Relaxed structures from a DFT study of an O vacancy holding one H in amorphous In-Zn oxide (In:Zn = 1:1)

They can include metastable forms and reference structures, such as a clean host or a free molecule. Learned potentials proposed many of the starting structures, and made any amorphous part.

A periodic cell (HIn36O89Zn36, charge +1), relaxed in r2SCAN:
162
Lattice="12.7732 0 0 0 12.7732 0 0 0 12.7732" pbc="T T T"
O 10.922 9.377 0.049
Zn 10.557 6.381 0.091
O 5.116 8.752 0.248
O 2.017 0.334 0.301
O 4.273 3.039 0.431
Zn 3.498 11.851 0.374
O 7.188 0.925 0.456
Zn 1.828 9.456 0.471
Zn 6.68 11.816 0.538
O 0.952 7.769 0.554
In 0.197 12.034 0.65
Zn 12.769 2.505 1.01
O 11.799 4.161 0.986
H 8.625 7.352 1.04
O 3.206 5.796 1.1
In 9.306 9.94 1.123
Zn 9.116 1.08 1.219
Zn 5.606 1.765 1.193
O 6.191 5.559 1.25
O 8.03 8.08 1.275
Zn 12.095 8.602 1.432
Zn 7.375 3.965 1.509
O 3.11 10.35 1.563
O 9.232 12.015 1.679
O 4.388 0.369 1.784
O 12.252 0.806 1.793
O 9.09 3.003 1.824
O 1.702 3.246 1.825
O 10.974 7.006 1.828
O 0.365 10.299 1.779
Zn 4.65 4.539 1.957
In 2.574 1.346 2.141
Zn 2.01 6.986 2.066
In 4.917 9.562 2.252
O 6.466 11.116 2.442
Zn 12.006 5.338 2.483
O 6.018 3.04 2.642
Zn 6.824 6.865 2.56
O 5.291 7.797 3.179
O 0.887 5.891 3.281
O 9.447 9.546 3.275
In 1.921 10.479 3.387
Zn 5.042 12.26 3.366
In 8.423 11.442 3.48
O 8.169 6.047 3.59
O 2.2 8.309 3.552
O 1.753 12.725 3.552
In 10.003 3.171 3.735
In 1.997 4.172 3.769
O 4.006 4.864 3.817
In 9.963 7.109 3.752
In 12.404 0.202 3.885
O 4.021 10.676 3.925
O 2.99 2.268 4.071
O 10.86 5.024 4.091
O 11.737 8.192 4.221
O 10.522 12.108 4.31
O 11.71 2.114 4.366
In 4.981 2.824 4.407
In 4.12 6.94 4.645
In 11.03 10.078 4.722
O 0.217 10.919 4.697
O 4.982 0.642 4.898
O 8.729 2.085 4.927
In 0.766 7.421 4.935
O 8.036 11.886 5.402
Zn 7.792 5.893 5.51
Zn 9.597 0.478 5.635
In 2.69 0.753 5.552
O 1.213 3.876 5.628
O 5.866 6.358 5.788
Zn 4.272 10.497 5.785
O 2.488 6.576 5.869
O 9.555 6.767 5.865
Zn 6.322 12.604 6.018
Zn 7.573 2.866 6.211
Zn 10.894 5.36 6.156
O 4.259 8.594 6.21
In 12.477 2.659 6.269
O 5.538 3.183 6.302
O 0.644 0.812 6.406
Zn 0.885 10.944 6.53
O 2.76 11.584 6.473
O 10.049 9.878 6.618
O 5.959 10.754 6.634
O 12.549 6.321 6.656
O 0.958 8.929 6.694
Zn 8.022 10.375 6.776
Zn 5.935 7.996 6.913
O 7.716 4.623 7.003
O 10.866 3.65 7.07
O 7.045 1.196 7.241
In 1.574 5.204 7.193
Zn 9.526 8.042 7.278
O 10.214 0.197 7.445
O 3.4 1.479 7.449
In 5.45 4.994 7.381
O 7.634 8.445 7.638
In 2.814 8.488 7.645
Zn 10.781 11.134 7.978
O 3.422 4.652 8.127
In 12.632 7.871 8.129
O 12.735 11.276 8.205
In 5.327 1.818 8.275
Zn 3.126 12.26 8.307
Zn 0.233 0.503 8.354
O 0.849 3.495 8.385
In 8.486 0.507 8.539
O 7.806 11.288 8.524
O 5.271 6.841 8.612
Zn 5.831 10.754 8.554
Zn 2.667 2.817 8.655
O 1.779 6.928 8.697
Zn 10.554 2.917 8.822
O 10.699 7.614 8.775
Zn 7.867 4.15 8.902
O 4.946 12.459 8.883
O 5.905 3.748 9.09
O 3.044 10.022 9.062
O 8.742 2.471 9.387
O 1.764 0.034 9.616
O 11.839 1.55 9.555
In 7.128 7.575 9.582
In 3.522 6.054 9.723
O 8.414 5.772 9.81
Zn 10.359 5.998 9.9
O 10.417 10.799 9.899
O 6.033 9.518 10.044
O 0.193 8.856 10.091
In 1.079 10.817 10.054
In 0.154 3.62 10.348
O 6.166 1.504 10.44
O 3.447 2.289 10.373
O 10.944 4.191 10.384
In 8.299 10.622 10.425
O 8.769 12.746 10.625
O 8.707 8.575 10.701
In 10.853 8.89 10.741
Zn 5.141 12.749 10.747
In 10.864 0.164 10.816
O 1.448 5.209 11.046
In 4.147 9.583 11.031
Zn 2.076 1.138 11.22
In 5.213 3.275 11.165
O 3.219 7.626 11.171
O 11.528 6.893 11.325
In 0.983 7.224 11.275
In 8.005 1.794 11.392
O 4.209 5.052 11.387
O 6.582 6.895 11.542
O 12.471 11.875 11.479
Zn 7.893 5.474 11.74
O 2.34 10.495 11.728
O 0.959 2.629 11.979
O 7.232 3.653 12.14
O 5.05 11.489 12.075
O 10.036 1.737 12.269
Zn 7.022 8.646 12.346
O 7.798 10.456 12.49
In 10.099 3.832 12.612
In 2.48 4.129 12.634
In 4.761 6.672 12.667

A periodic cell (HIn36O89Zn36, charge +1), relaxed in HSE06:
162
Lattice="12.7732 0 0 0 12.7732 0 0 0 12.7732" pbc="T T T"
O 10.892 9.365 0.034
Zn 10.617 6.364 0.107
O 2.022 0.359 0.302
O 5.092 8.741 0.267
O 7.165 0.923 0.433
O 4.294 3.071 0.393
Zn 3.497 11.869 0.395
O 0.956 7.79 0.539
Zn 1.821 9.483 0.493
Zn 6.679 11.805 0.544
In 0.217 12.062 0.634
Zn 0.032 2.535 1.003
O 11.789 4.161 0.985
H 8.621 7.386 1.036
O 3.217 5.81 1.08
In 9.298 9.948 1.109
Zn 9.071 1.075 1.211
Zn 5.58 1.764 1.179
O 6.201 5.568 1.247
O 8.02 8.104 1.262
Zn 12.092 8.616 1.396
Zn 7.366 3.951 1.501
O 3.108 10.371 1.579
O 9.17 12.006 1.683
O 4.357 0.395 1.806
O 12.284 0.821 1.781
O 9.086 2.991 1.843
O 1.736 3.248 1.84
O 10.989 7.013 1.848
O 0.35 10.336 1.758
Zn 4.662 4.538 1.94
Zn 1.992 6.979 2.053
In 2.541 1.338 2.178
In 4.885 9.545 2.27
O 6.431 11.091 2.442
Zn 11.998 5.325 2.496
Zn 6.822 6.889 2.547
O 6.012 3.022 2.634
O 5.267 7.79 3.199
O 0.889 5.87 3.262
O 9.449 9.555 3.254
In 1.892 10.486 3.384
Zn 5.002 12.239 3.365
O 2.109 8.348 3.505
In 8.391 11.402 3.475
O 8.164 6.115 3.616
O 1.727 12.72 3.564
In 10.002 3.141 3.742
In 12.379 0.18 3.85
In 2.02 4.188 3.794
O 4.029 4.831 3.799
In 9.979 7.086 3.772
O 3.991 10.652 3.937
O 2.979 2.256 4.099
O 10.841 4.992 4.088
O 11.71 8.18 4.281
O 10.51 12.091 4.286
O 11.696 2.075 4.365
In 4.975 2.791 4.391
In 4.16 6.883 4.667
In 11.011 10.074 4.721
O 0.191 10.919 4.697
O 4.974 0.621 4.899
O 8.733 2.076 4.931
In 0.769 7.423 4.912
O 8.014 11.856 5.384
Zn 7.806 5.907 5.533
Zn 9.579 0.445 5.617
In 2.691 0.753 5.581
O 1.2 3.86 5.626
O 2.464 6.475 5.722
O 5.872 6.35 5.812
Zn 4.262 10.462 5.79
O 9.578 6.746 5.886
Zn 6.311 12.583 6.027
In 12.477 2.64 6.241
Zn 7.564 2.845 6.209
Zn 10.924 5.349 6.164
O 5.548 3.177 6.267
O 4.213 8.553 6.258
O 0.668 0.831 6.443
Zn 0.877 10.95 6.525
O 2.758 11.583 6.486
O 10.044 9.88 6.614
O 12.582 6.316 6.654
O 0.967 8.922 6.698
O 5.942 10.732 6.652
Zn 8.011 10.365 6.792
O 7.715 4.604 7
Zn 5.91 7.976 6.956
O 10.903 3.633 7.071
In 1.6 5.205 7.163
O 7.037 1.177 7.252
Zn 9.534 8.044 7.28
O 10.188 0.178 7.433
In 5.474 4.962 7.375
O 3.422 1.486 7.457
O 7.632 8.436 7.642
In 2.792 8.583 7.699
Zn 10.787 11.134 7.979
O 3.445 4.68 8.103
In 12.653 7.847 8.12
O 12.743 11.276 8.213
In 5.335 1.798 8.289
Zn 3.127 12.266 8.325
Zn 0.247 0.504 8.374
O 0.884 3.543 8.42
In 8.489 0.506 8.537
O 7.806 11.288 8.543
Zn 2.691 2.843 8.648
O 5.326 6.804 8.625
O 1.83 6.947 8.647
Zn 5.84 10.758 8.578
Zn 10.581 2.913 8.833
O 10.731 7.608 8.768
Zn 7.876 4.147 8.899
O 4.95 12.459 8.895
O 5.909 3.723 9.074
O 3.035 10.075 9.098
O 8.754 2.465 9.379
O 1.764 0.034 9.639
O 11.837 1.536 9.56
In 7.143 7.581 9.591
In 3.556 6.081 9.692
O 8.415 5.772 9.814
Zn 10.359 6.003 9.915
O 10.433 10.788 9.903
O 0.212 8.851 10.076
O 6.003 9.499 10.057
In 1.063 10.832 10.072
O 6.173 1.509 10.442
O 3.477 2.285 10.358
In 0.179 3.692 10.357
O 10.97 4.198 10.376
In 8.338 10.627 10.422
O 8.79 12.752 10.613
O 8.721 8.586 10.67
In 10.864 8.88 10.727
In 10.866 0.182 10.816
Zn 5.141 12.762 10.755
In 5.218 3.286 11.146
O 1.456 5.25 11.073
O 3.23 7.641 11.14
In 4.137 9.599 11.055
Zn 2.083 1.172 11.216
O 11.544 6.907 11.325
In 1.007 7.252 11.278
In 8.004 1.794 11.377
O 4.22 5.069 11.352
O 6.587 6.912 11.546
O 12.449 11.881 11.489
Zn 7.877 5.47 11.732
O 2.324 10.494 11.733
O 0.988 2.679 11.965
O 7.227 3.645 12.127
O 5.034 11.499 12.081
O 10.011 1.741 12.27
Zn 6.992 8.671 12.341
O 7.803 10.462 12.468
In 10.084 3.82 12.638
In 2.504 4.151 12.632
In 4.768 6.671 12.648

A periodic cell (HIn36O89Zn36, charge +1), relaxed in r2SCAN:
162
Lattice="12.7732 0 0 0 12.7732 0 0 0 12.7732" pbc="T T T"
In 9.957 3.923 0.101
O 10.982 9.55 0.071
O 5.173 8.733 0.229
O 1.985 0.296 0.317
Zn 9.862 6.708 0.26
O 7.132 0.946 0.359
O 4.375 3.125 0.396
Zn 3.511 11.877 0.371
Zn 1.857 9.421 0.474
Zn 6.686 11.82 0.522
O 0.95 7.749 0.571
In 0.164 11.926 0.633
Zn 12.749 2.42 1.037
O 3.212 5.768 1.039
O 8.339 7.879 1.026
In 9.269 9.876 1.118
Zn 8.983 1.086 1.205
Zn 5.657 1.863 1.188
O 6.269 5.577 1.26
Zn 12.071 8.564 1.396
O 11.504 3.788 1.532
O 3.149 10.342 1.536
O 9.16 12.002 1.641
O 4.402 0.443 1.767
O 12.274 0.69 1.813
O 1.72 3.212 1.768
O 10.989 6.97 1.834
O 0.408 10.233 1.801
O 8.927 2.968 1.92
Zn 4.666 4.554 1.887
Zn 2.043 6.942 2.036
In 2.534 1.299 2.159
In 4.95 9.555 2.234
Zn 7.017 7.085 2.343
O 6.453 11.137 2.424
Zn 7.53 4.242 2.496
Zn 12.014 5.382 2.46
O 6.011 3.074 2.726
O 5.457 7.825 3.18
O 0.895 5.894 3.25
O 9.393 9.479 3.284
Zn 5.01 12.272 3.332
In 1.954 10.438 3.379
O 8.102 5.877 3.482
O 2.298 8.251 3.537
In 8.427 11.421 3.46
In 10.277 3.088 3.566
O 1.799 12.663 3.584
In 1.962 4.15 3.722
In 9.968 7.061 3.71
O 3.97 4.873 3.755
In 12.439 0.105 3.879
O 4.038 10.661 3.906
O 2.916 2.248 4.091
O 10.854 5.029 4.104
O 11.746 8.164 4.217
O 10.534 12.044 4.273
O 11.865 2.037 4.382
In 4.884 2.818 4.412
In 4.121 6.963 4.562
In 11.022 10.028 4.725
O 0.23 10.865 4.699
O 8.891 2.112 4.842
O 4.938 0.62 4.906
In 0.776 7.404 4.921
O 8.071 11.879 5.382
Zn 7.75 5.875 5.462
Zn 9.646 0.477 5.583
In 2.682 0.726 5.587
O 1.184 3.901 5.596
O 5.843 6.34 5.741
O 9.482 6.774 5.782
Zn 4.282 10.504 5.769
O 2.504 6.585 5.86
Zn 6.344 12.578 5.946
Zn 7.649 2.84 6.075
Zn 10.874 5.337 6.104
O 4.258 8.597 6.167
In 12.517 2.633 6.312
O 5.567 3.157 6.255
O 0.67 0.776 6.471
Zn 0.881 10.934 6.539
O 2.767 11.558 6.49
O 12.517 6.326 6.633
O 10.052 9.828 6.628
O 5.995 10.727 6.578
O 0.933 8.918 6.684
Zn 8.047 10.354 6.754
O 7.72 4.583 6.915
Zn 5.931 7.988 6.855
O 10.882 3.642 7.045
O 7.108 1.176 7.147
In 1.547 5.206 7.168
In 5.395 4.981 7.315
Zn 9.505 7.987 7.27
O 10.257 0.14 7.394
O 3.389 1.497 7.495
O 7.615 8.417 7.622
In 2.801 8.475 7.592
Zn 10.777 11.089 7.997
In 5.371 1.772 8.148
O 3.39 4.66 8.101
In 12.603 7.861 8.12
O 12.731 11.236 8.225
Zn 3.11 12.219 8.333
Zn 0.207 0.475 8.395
O 0.831 3.489 8.372
In 8.533 0.473 8.474
Zn 5.84 10.731 8.491
O 7.81 11.271 8.51
O 5.231 6.845 8.563
Zn 2.668 2.838 8.706
O 1.749 6.927 8.658
Zn 10.533 2.975 8.801
Zn 7.8 4.029 8.774
O 10.676 7.575 8.782
O 4.951 12.425 8.826
O 5.846 3.715 8.972
O 2.985 10.003 9.047
O 8.739 2.432 9.293
O 1.763 0.021 9.636
O 11.806 1.57 9.551
O 8.386 5.767 9.592
In 7.026 7.622 9.57
In 3.472 6.101 9.674
O 10.395 10.782 9.914
Zn 10.39 6.021 9.988
O 5.967 9.518 9.993
O 0.134 8.789 10.132
In 1.043 10.782 10.057
O 6.091 1.502 10.343
In 0.083 3.579 10.329
O 10.893 4.217 10.372
In 8.29 10.641 10.428
H 8.054 5.502 10.466
O 8.762 0.002 10.598
O 3.188 2.531 10.579
O 8.636 8.568 10.674
Zn 5.215 12.685 10.697
In 10.801 8.9 10.787
In 10.832 0.259 10.891
In 4.109 9.602 11.008
In 5.194 3.312 11.057
O 1.327 5.193 11.074
O 3.166 7.651 11.164
Zn 1.948 1.11 11.254
In 7.973 1.846 11.309
O 4.165 5.087 11.312
In 0.842 7.17 11.338
O 12.47 11.955 11.447
O 6.562 6.809 11.508
O 11.23 6.944 11.547
O 7.21 3.747 11.661
O 2.293 10.49 11.729
O 0.792 2.602 12.014
O 5.028 11.469 12.045
O 9.95 1.822 12.305
Zn 7.109 8.55 12.348
In 2.511 4.014 12.502
O 7.771 10.438 12.473
Zn 7.528 5.409 12.551
In 4.661 6.72 12.584

A periodic cell (HIn36O89Zn36, charge +1), relaxed in HSE06:
162
Lattice="12.7732 0 0 0 12.7732 0 0 0 12.7732" pbc="T T T"
O 10.939 9.537 0.058
O 5.157 8.721 0.237
O 1.998 0.312 0.306
O 7.118 0.952 0.347
In 9.885 3.947 0.253
Zn 9.823 6.765 0.293
O 4.375 3.143 0.364
Zn 3.526 11.904 0.407
O 0.965 7.758 0.521
Zn 1.844 9.45 0.515
Zn 6.695 11.816 0.538
In 0.198 11.943 0.61
Zn 12.763 2.452 1.028
O 3.221 5.785 1.002
O 8.301 7.914 1.036
In 9.254 9.887 1.117
Zn 8.934 1.092 1.238
Zn 5.636 1.871 1.179
O 6.265 5.572 1.281
Zn 12.065 8.546 1.308
O 3.154 10.364 1.547
O 11.493 3.769 1.574
O 9.097 12 1.663
O 4.38 0.467 1.791
O 12.31 0.694 1.788
O 1.741 3.206 1.774
O 0.396 10.256 1.777
Zn 4.658 4.553 1.872
O 10.98 6.982 1.867
O 8.916 2.953 2.006
Zn 2.023 6.933 2.012
In 2.504 1.291 2.179
In 4.93 9.537 2.238
Zn 7.007 7.086 2.354
O 6.425 11.111 2.427
Zn 7.509 4.247 2.543
Zn 12 5.383 2.466
O 6 3.06 2.728
O 0.898 5.878 3.225
O 5.428 7.82 3.191
O 9.389 9.486 3.275
Zn 4.976 12.246 3.333
In 1.936 10.437 3.378
O 8.103 5.892 3.5
O 2.236 8.276 3.498
In 8.402 11.384 3.472
In 10.283 3.074 3.629
O 1.781 12.652 3.582
In 1.977 4.156 3.722
O 3.975 4.851 3.736
In 9.979 7.039 3.74
In 12.421 0.079 3.834
O 4.017 10.632 3.915
O 2.907 2.23 4.107
O 10.851 5.017 4.113
O 11.72 8.145 4.293
O 10.532 12.025 4.253
O 11.867 1.992 4.382
In 4.874 2.777 4.396
In 4.138 6.928 4.571
In 11.008 10.021 4.721
O 0.215 10.858 4.692
O 4.932 0.594 4.906
O 8.901 2.095 4.87
In 0.78 7.405 4.899
O 8.06 11.861 5.376
Zn 7.768 5.871 5.489
Zn 9.648 0.441 5.579
In 2.69 0.713 5.606
O 1.185 3.9 5.576
O 5.848 6.328 5.738
O 2.487 6.531 5.751
O 9.496 6.756 5.803
Zn 4.288 10.474 5.772
Zn 6.344 12.57 5.96
Zn 7.649 2.809 6.095
Zn 10.913 5.339 6.112
O 5.589 3.125 6.214
O 4.223 8.569 6.222
In 12.549 2.621 6.28
O 0.706 0.796 6.502
Zn 0.874 10.932 6.529
O 2.766 11.546 6.494
O 12.56 6.313 6.641
O 10.042 9.839 6.61
O 5.985 10.729 6.602
O 0.93 8.906 6.699
Zn 8.038 10.362 6.791
O 7.706 4.559 6.93
Zn 5.918 7.959 6.874
O 10.908 3.607 6.979
In 1.586 5.208 7.131
O 7.112 1.151 7.176
In 5.441 4.932 7.28
Zn 9.51 8.005 7.268
O 10.252 0.12 7.394
O 3.414 1.495 7.492
O 7.612 8.433 7.612
In 2.775 8.569 7.64
O 3.431 4.674 8.043
Zn 10.79 11.076 7.998
In 12.622 7.82 8.123
In 5.379 1.736 8.158
O 12.745 11.244 8.224
Zn 0.219 0.478 8.408
O 0.875 3.541 8.371
Zn 3.095 12.196 8.354
In 8.563 0.477 8.488
O 5.318 6.784 8.548
Zn 5.854 10.739 8.521
O 1.825 6.942 8.643
O 7.805 11.292 8.568
Zn 2.69 2.857 8.678
Zn 10.553 2.994 8.749
Zn 7.787 4.026 8.812
O 10.699 7.564 8.759
O 4.935 12.422 8.843
O 5.832 3.672 8.953
O 2.938 10.056 9.079
O 8.76 2.431 9.29
O 11.843 1.616 9.541
O 8.351 5.778 9.589
In 3.579 6.1 9.602
In 7.026 7.654 9.566
O 1.753 0.015 9.661
O 10.428 10.662 9.87
Zn 10.347 6.023 9.989
O 5.872 9.468 9.969
O 0.155 8.748 10.131
In 0.991 10.798 10.072
O 10.945 4.248 10.229
In 0.109 3.653 10.309
O 6.11 1.485 10.35
In 8.401 10.676 10.448
H 8.001 5.576 10.466
O 8.881 0.032 10.603
O 3.201 2.54 10.556
O 8.588 8.591 10.67
Zn 5.221 12.679 10.703
In 10.796 8.84 10.778
In 10.888 0.465 10.975
In 5.185 3.302 11.036
In 4.084 9.634 11.027
O 1.321 5.223 11.117
O 3.224 7.65 11.104
Zn 1.951 1.145 11.244
In 7.977 1.846 11.301
O 4.172 5.094 11.272
In 1.055 7.232 11.28
O 6.566 6.801 11.508
O 12.409 11.987 11.457
O 7.183 3.728 11.632
O 11.077 6.933 11.567
O 2.241 10.46 11.725
O 0.795 2.64 11.991
O 5.007 11.47 12.053
Zn 7.101 8.572 12.323
O 9.922 1.882 12.351
In 2.521 4.034 12.486
O 7.783 10.466 12.452
Zn 7.478 5.37 12.551
In 4.677 6.717 12.558
